Relaxed structures: P6/mmm La10Si8O3(10-10) on P-3m1 Ta2C(01-11)

2 cells of La10Si8O3(10-10) on 6 of Ta2C(01-11), with [0001] along [2-1-10]; the film is strained by +2.7% and −0.2% in the plane and −0.8% along its normal. The learned potential PET-MAD placed the film on the substrate, for up to three pairs of terminations. DFT then relaxed up to 6 Å on each side of the interface, with the rest of the substrate held and the rest of the film rigid, and the same atoms of each slab alone.

The interface (30 C, 40 La, 12 O, 32 Si and 60 Ta atoms), relaxed in r2SCAN+rVV10:
174
Lattice="9.3079 0 0 0 11.2384 0 0 0 43.2" pbc="T T F"
Ta 0.002 1.061 7.345
Ta 3.105 1.061 7.345
Ta 6.207 1.061 7.345
C 0.001 5.227 7.303
C 3.104 5.227 7.303
C 6.206 5.227 7.303
Ta 1.554 6.681 7.345
Ta 4.656 6.681 7.345
Ta 7.759 6.681 7.345
C 1.552 10.846 7.303
C 4.655 10.846 7.303
C 7.757 10.846 7.303
Ta 1.551 3.74 7.604
Ta 4.654 3.74 7.604
Ta 7.756 3.74 7.604
Ta 0 9.359 7.604
Ta 3.102 9.359 7.604
Ta 6.205 9.359 7.604
Ta 0 5.383 9.606
Ta 3.103 5.383 9.606
Ta 6.205 5.383 9.606
Ta 1.551 11.002 9.606
Ta 4.654 11.002 9.606
Ta 7.757 11.002 9.606
C 1.551 3.861 9.723
C 4.654 3.861 9.723
C 7.756 3.861 9.723
C 0 9.48 9.723
C 3.103 9.48 9.723
C 6.205 9.48 9.723
Ta 3.101 2.329 9.902
Ta 6.204 2.329 9.902
Ta 9.306 2.329 9.902
Ta 1.55 7.948 9.902
Ta 4.652 7.948 9.902
Ta 7.755 7.948 9.902
Ta 1.551 4.098 11.907
Ta 4.654 4.098 11.907
Ta 7.757 4.098 11.907
Ta 0 9.717 11.907
Ta 3.103 9.717 11.907
Ta 6.205 9.717 11.907
C 0 2.57 12.095
C 3.103 2.57 12.095
C 6.205 2.57 12.095
C 1.551 8.189 12.095
C 4.654 8.189 12.095
C 7.757 8.189 12.095
Ta 1.551 1.042 12.283
Ta 4.654 1.042 12.283
Ta 7.757 1.042 12.283
Ta 0 6.661 12.283
Ta 3.103 6.661 12.283
Ta 6.205 6.661 12.283
Ta 7.757 8.418 14.247
Ta 0.014 2.823 14.254
Ta 3.104 2.81 14.306
Ta 6.193 2.822 14.254
Ta 1.537 8.443 14.275
Ta 4.669 8.443 14.274
C 7.758 1.259 14.396
C 3.103 6.883 14.435
C 1.564 1.275 14.476
C 4.644 1.275 14.476
C 0.012 6.879 14.452
C 6.194 6.879 14.452
Ta 7.757 5.375 14.591
Ta 0.026 10.986 14.603
Ta 6.184 10.986 14.604
Ta 1.569 5.332 14.659
Ta 4.638 5.332 14.658
Ta 3.104 10.975 14.684
Ta 7.76 1.497 16.446
Ta 3.103 7.142 16.518
Ta 1.515 1.469 16.633
Ta 4.697 1.469 16.634
Ta 0.039 7.067 16.584
Ta 6.166 7.067 16.584
C 7.758 5.626 16.829
Ta 7.763 9.649 16.791
Ta 6.282 4.083 16.931
Ta 9.235 4.084 16.932
C 1.574 5.59 16.934
C 4.634 5.591 16.935
C 3.106 11.197 16.907
C 6.253 11.211 16.857
C 9.268 11.212 16.857
Ta 1.507 9.727 17.094
Ta 4.708 9.726 17.091
Ta 3.106 4.12 17.3
Si 1.035 2.792 18.973
Si 5.178 2.789 18.974
Si 1.015 5.261 19.044
Si 5.205 5.259 19.05
La 7.749 0.468 19.185
La 7.75 7.62 19.241
La 3.121 7.666 19.33
La 3.106 0.516 19.431
Si 0.822 9.672 20.064
Si 5.39 9.677 20.076
La 7.762 3.853 20.626
La 3.107 4.056 21.089
La 0.776 1.312 21.778
La 5.441 1.311 21.782
La 0.714 6.861 21.759
La 5.504 6.859 21.761
O 7.763 1.342 21.94
O 3.108 1.516 22.044
O 3.108 6.964 22.032
O 7.763 7.368 22.145
La 3.109 9.644 22.649
La 7.765 9.746 22.591
Si 0.722 4.127 23.335
Si 5.496 4.127 23.335
La 3.111 2.019 24.522
La 7.765 2.019 24.522
La 3.107 6.26 24.52
La 7.761 6.26 24.52
Si 0.783 8.56 24.457
Si 5.437 8.56 24.457
Si 0.782 10.96 24.452
Si 5.436 10.96 24.452
Si 0.784 0.95 26.507
Si 5.438 0.95 26.507
La 0.783 4.139 26.502
O 3.11 4.141 26.507
La 5.437 4.139 26.502
O 7.764 4.141 26.507
Si 0.782 7.328 26.501
Si 5.436 7.328 26.501
La 3.11 9.759 26.504
La 7.763 9.759 26.504
La 3.109 2.024 28.486
La 7.763 2.024 28.486
La 3.11 6.255 28.488
La 7.764 6.255 28.488
Si 0.78 8.558 28.551
Si 5.434 8.558 28.551
Si 0.785 10.958 28.554
Si 5.439 10.958 28.554
Si 0.783 4.139 29.662
Si 5.437 4.139 29.662
La 3.11 9.758 30.463
La 7.764 9.758 30.463
La 0.782 1.327 31.204
O 3.11 1.331 31.21
La 5.436 1.327 31.204
O 7.764 1.331 31.21
O 3.109 6.948 31.198
O 7.763 6.948 31.198
La 0.783 6.952 31.203
La 5.437 6.952 31.203
La 3.109 4.137 31.933
La 7.763 4.137 31.933
Si 0.778 9.758 32.764
Si 5.432 9.758 32.764
Si 0.78 2.936 33.867
Si 5.434 2.936 33.867
Si 0.783 5.33 33.859
Si 5.437 5.33 33.859
La 3.109 0.579 33.983
La 7.763 0.579 33.983
La 3.111 7.704 33.99
La 7.765 7.704 33.99
O 3.104 9.756 35.43
O 7.758 9.756 35.43
La 3.108 4.14 35.779
La 7.762 4.14 35.779
Si 0.782 1.775 35.891
Si 5.436 1.775 35.891
Si 0.778 6.491 35.886
Si 5.432 6.491 35.886
La 0.784 9.762 35.979
La 5.438 9.762 35.979

The strained slab of P6/mmm La10Si8O3(10-10) alone (40 La, 12 O and 32 Si atoms), relaxed in r2SCAN+rVV10:
84
Lattice="9.3079 0 0 0 11.2384 0 0 0 30.24" pbc="T T F"
La 3.147 0.643 6.684
La 7.801 0.643 6.684
Si 0.82 2.959 6.738
Si 5.474 2.959 6.738
Si 0.82 5.349 6.743
Si 5.473 5.349 6.743
La 3.146 7.668 6.687
La 7.8 7.668 6.687
Si 0.819 9.773 7.482
Si 5.473 9.773 7.482
La 3.147 4.154 8.431
La 7.801 4.154 8.431
O 3.147 0.991 9.079
O 7.801 0.991 9.079
O 3.146 7.32 9.083
O 7.8 7.32 9.083
La 0.82 1.384 9.321
La 5.474 1.384 9.321
La 0.819 6.927 9.323
La 5.473 6.927 9.323
La 3.147 9.775 9.998
La 7.801 9.775 9.998
Si 0.82 4.155 10.892
Si 5.474 4.155 10.892
Si 0.821 8.577 11.993
Si 5.475 8.577 11.993
Si 0.819 10.977 11.989
Si 5.473 10.977 11.989
La 3.149 2.036 12.058
La 7.803 2.036 12.058
La 3.145 6.277 12.056
La 7.799 6.277 12.056
Si 0.821 0.967 14.043
Si 5.475 0.967 14.043
La 0.821 4.156 14.038
O 3.148 4.158 14.043
La 5.475 4.156 14.038
O 7.802 4.158 14.043
Si 0.82 7.345 14.037
Si 5.474 7.345 14.037
La 3.147 9.776 14.04
La 7.801 9.776 14.04
La 3.147 2.041 16.022
La 7.801 2.041 16.022
La 3.148 6.272 16.024
La 7.802 6.272 16.024
Si 0.818 8.575 16.087
Si 5.472 8.575 16.087
Si 0.823 10.975 16.09
Si 5.476 10.975 16.09
Si 0.82 4.156 17.198
Si 5.474 4.156 17.198
La 3.147 9.775 17.999
La 7.801 9.775 17.999
La 0.82 1.344 18.74
O 3.147 1.348 18.746
La 5.474 1.344 18.74
O 7.801 1.348 18.746
La 0.82 6.969 18.739
O 3.147 6.965 18.734
La 5.474 6.969 18.739
O 7.801 6.965 18.734
La 3.147 4.154 19.47
La 7.801 4.154 19.47
Si 0.815 9.774 20.301
Si 5.469 9.774 20.301
Si 0.818 2.953 21.404
Si 5.472 2.953 21.404
Si 0.821 5.347 21.395
Si 5.475 5.347 21.395
La 3.147 0.596 21.519
La 7.801 0.596 21.519
La 3.149 7.721 21.526
La 7.803 7.721 21.526
O 3.142 9.773 22.966
O 7.795 9.773 22.966
La 3.146 4.157 23.315
La 7.8 4.157 23.315
Si 0.82 1.792 23.427
Si 5.474 1.792 23.427
Si 0.815 6.508 23.422
Si 5.469 6.508 23.422
La 0.821 9.779 23.515
La 5.475 9.779 23.515

The interface (30 C, 40 La, 12 O, 32 Si and 60 Ta atoms), relaxed in r2SCAN+rVV10:
174
Lattice="9.3079 0 0 0 11.2384 0 0 0 43.2" pbc="T T F"
C 0.001 5.227 7.242
C 3.104 5.227 7.242
C 6.206 5.227 7.242
C 1.552 10.846 7.242
C 4.655 10.846 7.242
C 7.757 10.846 7.242
Ta 0.002 1.061 7.284
Ta 3.105 1.061 7.284
Ta 6.207 1.061 7.284
Ta 1.554 6.681 7.284
Ta 4.656 6.681 7.284
Ta 7.759 6.681 7.284
Ta 1.551 3.74 7.543
Ta 4.654 3.74 7.543
Ta 7.756 3.74 7.543
Ta 0 9.359 7.543
Ta 3.102 9.359 7.543
Ta 6.205 9.359 7.543
Ta 0 5.383 9.545
Ta 3.103 5.383 9.545
Ta 6.205 5.383 9.545
Ta 1.551 11.002 9.545
Ta 4.654 11.002 9.545
Ta 7.757 11.002 9.545
C 1.551 3.861 9.663
C 4.654 3.861 9.663
C 7.756 3.861 9.663
C 0 9.48 9.663
C 3.103 9.48 9.663
C 6.205 9.48 9.663
Ta 3.101 2.329 9.841
Ta 6.204 2.329 9.841
Ta 9.306 2.329 9.841
Ta 1.55 7.948 9.841
Ta 4.652 7.948 9.841
Ta 7.755 7.948 9.841
Ta 1.551 4.098 11.847
Ta 4.654 4.098 11.847
Ta 7.757 4.098 11.847
Ta 0 9.717 11.847
Ta 3.103 9.717 11.847
Ta 6.205 9.717 11.847
C 0 2.57 12.034
C 3.103 2.57 12.034
C 6.205 2.57 12.034
C 1.551 8.189 12.034
C 4.654 8.189 12.034
C 7.757 8.189 12.034
Ta 1.551 1.042 12.222
Ta 4.654 1.042 12.222
Ta 7.757 1.042 12.222
Ta 0 6.661 12.222
Ta 3.103 6.661 12.222
Ta 6.205 6.661 12.222
Ta 3.113 2.813 14.197
Ta 9.299 2.813 14.196
Ta 4.666 8.439 14.202
Ta 7.746 8.439 14.202
Ta 1.552 8.453 14.21
Ta 6.206 2.816 14.253
C 1.552 1.244 14.353
C 4.655 1.274 14.421
C 7.757 1.274 14.42
C 3.111 6.886 14.359
C 6.206 6.882 14.401
C 9.302 6.886 14.358
Ta 1.553 5.36 14.528
Ta 4.664 5.349 14.581
Ta 7.749 5.349 14.581
Ta 3.11 10.953 14.566
Ta 6.206 10.996 14.609
Ta 9.302 10.953 14.564
Ta 1.552 1.465 16.41
Ta 0.018 7.101 16.439
Ta 3.088 7.101 16.44
Ta 6.208 7.083 16.518
Ta 4.614 1.468 16.578
Ta 7.801 1.468 16.576
C 1.554 5.61 16.841
C 4.662 5.59 16.794
C 7.754 5.591 16.794
C 0.034 11.227 16.788
C 3.071 11.227 16.79
Ta 0.049 4.081 16.868
Ta 3.059 4.081 16.87
C 6.208 11.208 16.872
Ta 4.659 9.708 16.958
Ta 7.757 9.707 16.957
Ta 6.208 4.074 17.113
Ta 1.553 9.692 17.078
Si 4.258 3.065 18.945
Si 8.168 3.062 18.942
La 1.574 0.964 19.33
La 3.869 6.388 19.269
La 8.573 6.387 19.267
Si 3.622 9.5 19.309
Si 8.816 9.5 19.302
La 6.216 0.594 19.422
O 6.221 6.46 19.975
O 1.568 6.367 20.115
La 6.222 8.433 21.117
Si 3.941 2.054 21.192
Si 8.501 2.053 21.187
La 1.568 4.39 21.214
La 6.221 4.393 21.239
La 1.565 8.438 21.311
Si 3.835 10.875 21.304
Si 8.604 10.874 21.3
Si 3.907 6.333 22.558
Si 8.535 6.333 22.556
La 1.567 0.807 23.215
La 6.221 0.76 23.246
La 3.894 3.548 23.976
La 8.548 3.548 23.976
O 1.567 3.552 23.982
O 6.221 3.552 23.982
O 1.567 9.169 23.97
La 3.894 9.173 23.975
O 6.221 9.169 23.97
La 8.548 9.173 23.975
La 1.567 6.36 24.715
La 6.221 6.36 24.715
Si 3.894 0.741 25.517
Si 8.548 0.741 25.517
Si 3.894 5.161 26.628
Si 8.548 5.161 26.628
Si 3.893 7.562 26.624
Si 8.547 7.562 26.624
La 1.565 2.861 26.691
La 6.219 2.861 26.691
La 1.569 9.858 26.693
La 6.223 9.858 26.693
O 1.567 0.742 28.678
La 3.894 0.74 28.673
O 6.221 0.742 28.678
La 8.548 0.74 28.673
Si 3.893 3.929 28.672
Si 8.547 3.929 28.672
La 1.567 6.36 28.675
La 6.221 6.36 28.675
Si 3.895 8.79 28.678
Si 8.549 8.79 28.678
La 1.567 2.856 30.659
La 6.222 2.856 30.659
Si 3.892 5.159 30.722
Si 8.545 5.159 30.722
Si 3.896 7.559 30.725
Si 8.55 7.559 30.725
La 1.567 9.864 30.658
La 6.221 9.864 30.658
Si 3.885 0.739 31.826
Si 8.539 0.739 31.826
La 1.565 6.359 32.672
La 6.219 6.359 32.672
La 3.888 3.479 33.329
La 8.542 3.479 33.329
La 3.891 9.236 33.33
La 8.545 9.236 33.33
O 1.564 3.813 33.602
O 6.218 3.813 33.602
O 1.566 8.915 33.615
O 6.22 8.915 33.615
La 1.563 0.731 34.33
La 6.217 0.731 34.33
Si 3.882 6.351 35.118
Si 8.536 6.351 35.118
La 1.565 4.236 35.928
La 6.219 4.236 35.928
La 1.573 8.482 35.94
La 6.227 8.482 35.94
Si 3.886 1.929 35.971
Si 8.54 1.929 35.971
Si 3.889 10.764 35.989
Si 8.543 10.764 35.989

The strained slab of P6/mmm La10Si8O3(10-10) alone (40 La, 12 O and 32 Si atoms), relaxed in r2SCAN+rVV10:
84
Lattice="9.3079 0 0 0 11.2384 0 0 0 30.24" pbc="T T F"
La 3.904 6.446 6.683
La 8.558 6.446 6.683
Si 3.905 3.233 6.835
Si 8.559 3.233 6.835
Si 3.903 9.656 6.837
Si 8.557 9.656 6.837
La 1.578 0.827 6.889
La 6.232 0.827 6.889
O 1.578 6.444 7.283
O 6.231 6.444 7.283
La 1.576 4.397 8.699
La 6.23 4.397 8.699
La 1.577 8.495 8.702
La 6.231 8.495 8.702
Si 3.904 2.026 8.843
Si 8.558 2.026 8.843
Si 3.905 10.864 8.843
Si 8.558 10.864 8.843
Si 3.906 6.443 9.971
Si 8.559 6.443 9.971
La 1.577 0.823 10.784
La 6.231 0.823 10.784
O 1.578 3.636 11.508
La 3.905 3.632 11.502
O 6.232 3.636 11.508
La 8.559 3.632 11.502
O 1.577 9.253 11.496
La 3.905 9.257 11.501
O 6.231 9.253 11.496
La 8.559 9.257 11.501
La 1.578 6.444 12.241
La 6.232 6.444 12.241
Si 3.904 0.825 13.043
Si 8.558 0.825 13.043
Si 3.904 7.646 14.15
Si 8.558 7.646 14.15
La 1.575 2.945 14.217
La 6.229 2.945 14.217
Si 3.905 5.245 14.154
Si 8.559 5.245 14.154
La 1.579 9.943 14.219
La 6.234 9.943 14.219
O 1.578 0.826 16.204
La 3.905 0.824 16.199
O 6.232 0.826 16.204
La 8.559 0.824 16.199
Si 3.904 4.013 16.198
Si 8.558 4.013 16.198
La 1.578 6.444 16.201
La 6.232 6.444 16.201
Si 3.906 8.874 16.204
Si 8.56 8.874 16.204
La 1.578 2.94 18.185
La 6.232 2.94 18.185
Si 3.902 5.243 18.248
Si 8.556 5.243 18.248
La 1.577 9.948 18.183
La 6.231 9.948 18.183
Si 3.907 7.643 18.251
Si 8.561 7.643 18.251
Si 3.896 0.823 19.352
Si 8.55 0.823 19.352
La 1.576 6.443 20.198
La 6.23 6.443 20.198
La 3.898 3.564 20.855
La 8.553 3.564 20.855
La 3.902 9.32 20.856
La 8.556 9.32 20.856
O 1.574 3.897 21.128
O 6.228 3.897 21.128
O 1.577 8.999 21.141
O 6.231 8.999 21.141
La 1.574 0.815 21.855
La 6.228 0.815 21.855
Si 3.892 6.435 22.644
Si 8.546 6.435 22.644
Si 3.897 2.014 23.497
Si 8.551 2.014 23.497
La 1.576 4.32 23.454
La 6.229 4.32 23.454
La 1.584 8.566 23.466
La 6.237 8.566 23.466
Si 3.9 10.848 23.515
Si 8.554 10.848 23.515

The interface (30 C, 40 La, 12 O, 32 Si and 60 Ta atoms), relaxed in r2SCAN+rVV10:
174
Lattice="9.3079 0 0 0 11.2384 0 0 0 43.2" pbc="T T F"
Ta 0.002 1.061 6.634
Ta 3.105 1.061 6.634
Ta 6.207 1.061 6.634
C 0.001 5.227 6.592
C 3.104 5.227 6.592
C 6.206 5.227 6.592
Ta 1.554 6.681 6.634
Ta 4.656 6.681 6.634
Ta 7.759 6.681 6.634
C 1.552 10.846 6.592
C 4.655 10.846 6.592
C 7.757 10.846 6.592
Ta 1.551 3.74 6.893
Ta 4.654 3.74 6.893
Ta 7.756 3.74 6.893
Ta 0 9.359 6.893
Ta 3.102 9.359 6.893
Ta 6.205 9.359 6.893
Ta 0 5.383 8.895
Ta 3.103 5.383 8.895
Ta 6.205 5.383 8.895
Ta 1.551 11.002 8.895
Ta 4.654 11.002 8.895
Ta 7.757 11.002 8.895
C 1.551 3.861 9.012
C 4.654 3.861 9.012
C 7.756 3.861 9.012
C 0 9.48 9.012
C 3.103 9.48 9.012
C 6.205 9.48 9.012
Ta 3.101 2.329 9.191
Ta 6.204 2.329 9.191
Ta 9.306 2.329 9.191
Ta 1.55 7.948 9.191
Ta 4.652 7.948 9.191
Ta 7.755 7.948 9.191
Ta 1.551 4.098 11.196
Ta 4.654 4.098 11.196
Ta 7.757 4.098 11.196
Ta 0 9.717 11.196
Ta 3.103 9.717 11.196
Ta 6.205 9.717 11.196
C 0 2.57 11.384
C 3.103 2.57 11.384
C 6.205 2.57 11.384
C 1.551 8.189 11.384
C 4.654 8.189 11.384
C 7.757 8.189 11.384
Ta 1.551 1.042 11.572
Ta 4.654 1.042 11.572
Ta 7.757 1.042 11.572
Ta 0 6.661 11.572
Ta 3.103 6.661 11.572
Ta 6.205 6.661 11.572
Ta 1.564 8.431 13.53
Ta 7.748 8.432 13.528
Ta 0.003 2.832 13.58
Ta 3.114 2.81 13.58
Ta 6.199 2.81 13.578
Ta 4.654 8.435 13.564
C 0.003 6.872 13.677
C 1.564 1.291 13.756
C 4.657 1.291 13.791
C 7.752 1.29 13.755
C 3.101 6.887 13.756
C 6.212 6.887 13.751
Ta 0.004 11.011 13.85
Ta 1.549 5.341 13.919
Ta 7.767 5.339 13.914
Ta 4.655 5.378 13.935
Ta 3.116 11.004 13.903
Ta 6.199 11.003 13.902
Ta 0.004 7.076 15.733
Ta 1.537 1.443 15.901
Ta 7.783 1.442 15.898
Ta 3.061 7.091 15.912
Ta 6.258 7.091 15.894
Ta 4.661 1.424 15.993
Ta 1.543 9.705 16.046
Ta 7.784 9.705 16.044
C 4.659 5.622 16.133
C 0.007 11.198 16.127
Ta 6.257 4.1 16.247
C 1.521 5.579 16.177
C 7.799 5.582 16.176
Ta 4.664 9.68 16.156
C 3.099 11.178 16.239
C 6.226 11.178 16.236
Ta 3.068 4.098 16.257
Ta 0.007 4.042 16.442
Si 4.675 3.184 18.106
La 0.049 6.814 18.474
La 4.704 6.27 18.668
O 2.497 7.181 18.869
O 6.91 7.184 18.912
La 2.51 9.539 18.888
La 6.88 9.536 18.891
La 2.242 2.119 19.408
La 7.125 2.128 19.403
Si 0.032 4.145 19.643
Si 0.042 0.018 20.627
Si 4.7 0.076 20.661
Si 0.055 8.881 20.829
Si 4.698 8.878 20.871
La 2.313 6.61 21.156
La 7.103 6.609 21.166
Si 0.053 1.268 22.749
La 0.054 4.34 22.65
La 2.401 10.212 22.729
La 7.011 10.213 22.726
Si 4.706 1.288 22.756
La 4.707 4.399 22.778
Si 0.058 7.725 22.891
Si 4.705 7.673 22.881
O 2.382 4.775 23.161
O 7.034 4.772 23.171
La 2.379 2.413 24.799
La 7.033 2.413 24.799
La 2.38 6.643 24.8
La 7.034 6.643 24.8
Si 0.055 0.108 24.866
Si 4.709 0.108 24.866
Si 0.05 8.946 24.863
Si 4.704 8.946 24.863
Si 0.053 4.528 25.974
Si 4.707 4.528 25.974
La 2.38 10.147 26.776
La 7.034 10.147 26.776
La 0.053 1.716 27.516
O 2.38 1.72 27.522
La 4.707 1.716 27.516
O 7.034 1.72 27.522
La 0.053 7.341 27.515
O 2.38 7.337 27.51
La 4.707 7.341 27.515
O 7.033 7.337 27.51
La 2.38 4.528 28.256
La 7.034 4.528 28.256
Si 0.053 10.147 29.058
Si 4.707 10.147 29.058
La 2.377 1.029 30.232
La 7.032 1.029 30.232
Si 0.053 3.329 30.168
Si 4.707 3.329 30.168
Si 0.052 5.73 30.164
Si 4.706 5.73 30.164
La 2.382 8.027 30.233
La 7.036 8.027 30.233
La 0.051 10.123 32.109
La 4.705 10.123 32.109
Si 0.052 2.041 32.175
Si 4.706 2.041 32.175
La 2.381 4.532 32.224
La 7.035 4.532 32.224
O 2.38 9.764 32.187
O 7.034 9.764 32.187
Si 0.057 6.893 32.269
Si 4.711 6.893 32.269
La 2.378 1.003 34.16
La 7.032 1.003 34.16
La 2.384 8.167 34.182
La 7.038 8.167 34.182
Si 0.056 3.289 34.266
Si 4.71 3.289 34.266
Si 0.055 5.711 34.379
Si 4.708 5.711 34.379
Si 0.041 10.285 35.129
Si 4.694 10.285 35.129
La 2.382 4.297 36.013
La 7.036 4.297 36.013
O 2.385 2.038 36.677
O 7.039 2.038 36.677
La 0.05 1.463 36.831
La 4.704 1.463 36.831

The strained slab of P6/mmm La10Si8O3(10-10) alone (40 La, 12 O and 32 Si atoms), relaxed in r2SCAN+rVV10:
84
Lattice="9.3079 0 0 0 11.2384 0 0 0 32" pbc="T T F"
La 0.122 7.149 6.678
La 4.776 7.149 6.678
O 2.449 7.712 6.982
O 7.103 7.712 6.982
La 2.449 10.021 7.49
La 7.103 10.021 7.49
Si 0.122 4.783 8.377
Si 4.776 4.783 8.377
Si 0.122 0.284 9.137
Si 4.776 0.284 9.137
Si 0.122 9.079 9.248
Si 4.776 9.079 9.248
La 2.45 2.639 9.263
La 7.104 2.638 9.263
La 2.449 6.766 9.438
La 7.103 6.766 9.437
Si 0.122 1.508 11.246
Si 4.776 1.508 11.246
La 2.449 10.323 11.283
La 7.103 10.323 11.283
La 0.122 4.686 11.368
La 4.776 4.686 11.368
Si 0.123 7.903 11.353
Si 4.777 7.903 11.353
O 2.449 4.76 11.477
O 7.103 4.76 11.478
La 2.449 2.606 13.284
La 7.103 2.606 13.284
La 2.45 6.836 13.285
La 7.104 6.836 13.285
Si 0.12 9.139 13.349
Si 4.774 9.139 13.349
Si 0.124 0.301 13.351
Si 4.778 0.301 13.351
Si 0.122 4.721 14.459
Si 4.776 4.721 14.459
La 2.449 10.34 15.261
La 7.103 10.34 15.261
La 0.122 1.909 16.002
O 2.45 1.913 16.007
La 4.776 1.909 16.002
O 7.103 1.913 16.007
La 0.122 7.534 16.001
O 2.449 7.53 15.996
La 4.776 7.534 16.001
O 7.103 7.53 15.996
La 2.45 4.721 16.741
La 7.104 4.721 16.741
Si 0.122 10.34 17.543
Si 4.776 10.34 17.543
Si 0.121 5.923 18.649
Si 4.775 5.923 18.649
La 2.447 1.222 18.717
La 7.101 1.222 18.717
Si 0.123 3.522 18.654
Si 4.777 3.522 18.654
La 2.451 8.22 18.718
La 7.105 8.22 18.718
La 0.12 10.316 20.594
La 4.774 10.316 20.594
Si 0.122 2.234 20.661
Si 4.776 2.234 20.661
La 2.45 4.724 20.709
La 7.104 4.724 20.709
O 2.449 9.957 20.672
O 7.103 9.957 20.672
Si 0.126 7.086 20.754
Si 4.78 7.086 20.754
La 2.448 1.196 22.646
La 7.102 1.196 22.646
La 2.454 8.36 22.667
La 7.107 8.36 22.667
Si 0.126 3.482 22.751
Si 4.779 3.482 22.751
Si 0.124 5.904 22.864
Si 4.778 5.904 22.864
Si 0.11 10.478 23.614
Si 4.764 10.478 23.614
La 2.451 4.489 24.498
La 7.105 4.489 24.498
O 2.455 2.231 25.163
O 7.109 2.231 25.163
La 0.119 1.655 25.316
La 4.773 1.655 25.316
